Relaxed structures: Cmcm ScGe2(010) on Cmcm ZrGe2(010)

1 cell of ScGe2(010) on 1 of ZrGe2(010), with [001] along [001]; the film is strained by −0.4% and −1.5% in the plane and +0.9% along its normal. The learned potential PET-MAD placed the film on the substrate, for up to three pairs of terminations. DFT then relaxed up to 6 Å on each side of the interface, with the rest of the substrate held and the rest of the film rigid, and the same atoms of each slab alone.

The interface (16 Ge, 4 Sc and 4 Zr atoms), relaxed in r2SCAN+rVV10:
24
Lattice="3.7623 0 0 0 3.81 0 0 0 40.96" pbc="T T F"
Ge 0.939 1.903 6.649
Ge 2.824 0.004 6.673
Zr 2.82 1.9 8.96
Ge 0.939 3.805 9.449
Ge 2.822 0 11.302
Zr 0.941 1.905 12.027
Ge 0.941 0 14.206
Ge 2.822 1.905 14.216
Zr 2.822 0 16.387
Ge 0.941 1.905 17.167
Ge 2.823 1.904 18.909
Zr 0.942 3.809 19.576
Ge 0.942 1.904 21.797
Ge 2.824 3.809 21.803
Sc 2.824 1.904 23.963
Ge 0.943 3.809 24.764
Ge 2.824 0 26.419
Sc 0.943 1.905 27.137
Ge 0.943 0 29.328
Ge 2.824 1.905 29.375
Sc 2.822 3.804 31.534
Ge 0.941 1.901 32.282
Ge 2.819 1.904 34.102
Sc 0.938 0 34.36

The strained slab of Cmcm ScGe2(010) alone (8 Ge and 4 Sc atoms), relaxed in r2SCAN+rVV10:
12
Lattice="3.7623 0 0 0 3.81 0 0 0 25.6" pbc="T T F"
Ge 0.947 1.904 6.363
Ge 2.828 3.809 6.363
Sc 2.828 1.903 8.722
Ge 0.947 3.808 9.429
Ge 2.829 3.807 11.141
Sc 0.948 1.902 11.859
Ge 0.947 3.807 14.049
Ge 2.829 1.902 14.097
Sc 2.826 3.802 16.256
Ge 0.946 1.899 17.003
Ge 2.823 1.902 18.824
Sc 0.942 3.808 19.082

The interface (16 Ge, 4 Sc and 4 Zr atoms), relaxed in r2SCAN+rVV10:
24
Lattice="3.7623 0 0 0 3.81 0 0 0 40.96" pbc="T T F"
Ge 0.941 1.902 6.62
Zr 2.82 3.808 6.716
Ge 2.82 1.903 8.742
Zr 0.94 3.807 9.545
Ge 2.822 0 11.707
Ge 0.941 1.905 11.697
Zr 2.822 1.905 13.885
Ge 0.941 0 14.611
Ge 2.823 0.002 16.36
Zr 0.943 1.907 17.042
Ge 0.943 0.004 19.253
Ge 2.825 1.909 19.272
Sc 2.825 0.006 21.43
Ge 0.945 1.912 22.223
Ge 2.826 1.913 23.871
Sc 0.945 0.008 24.591
Ge 2.826 0.008 26.816
Ge 0.945 1.913 26.769
Sc 2.827 1.913 29.006
Ge 0.945 0.008 29.725
Ge 2.827 0.008 31.424
Sc 0.944 1.912 32.062
Ge 0.95 0.015 34.341
Ge 2.825 1.913 34.351

The strained slab of Cmcm ScGe2(010) alone (8 Ge and 4 Sc atoms), relaxed in r2SCAN+rVV10:
12
Lattice="3.7623 0 0 0 3.81 0 0 0 25.6" pbc="T T F"
Sc 2.827 0.011 6.513
Ge 0.946 1.916 6.801
Ge 2.827 1.916 8.647
Sc 0.946 0.011 9.278
Ge 0.947 1.916 11.503
Ge 2.828 0.011 11.55
Sc 2.829 1.916 13.74
Ge 0.947 0.011 14.459
Ge 2.829 0.01 16.158
Sc 0.946 1.914 16.797
Ge 0.952 0.018 19.076
Ge 2.827 1.916 19.085

The interface (16 Ge, 4 Sc and 4 Zr atoms), relaxed in r2SCAN+rVV10:
24
Lattice="3.7623 0 0 0 3.81 0 0 0 40.96" pbc="T T F"
Ge 2.824 0.004 6.635
Ge 0.939 1.903 6.61
Zr 2.82 1.9 8.922
Ge 0.939 3.805 9.411
Ge 2.822 0 11.263
Zr 0.941 1.905 11.989
Ge 0.941 0 14.167
Ge 2.822 1.905 14.177
Zr 2.822 0 16.349
Ge 0.941 1.905 17.145
Ge 2.823 1.906 18.96
Zr 0.942 0.001 19.397
Sc 2.825 1.907 21.665
Ge 0.943 0.002 22.214
Ge 2.825 0.002 23.95
Sc 0.944 1.907 24.644
Ge 0.944 0.002 26.875
Ge 2.825 1.907 26.922
Sc 2.826 0.002 29.112
Ge 0.944 1.907 29.831
Ge 2.826 1.907 31.53
Sc 0.944 0.001 32.169
Ge 0.949 1.915 34.448
Ge 2.825 0.002 34.457
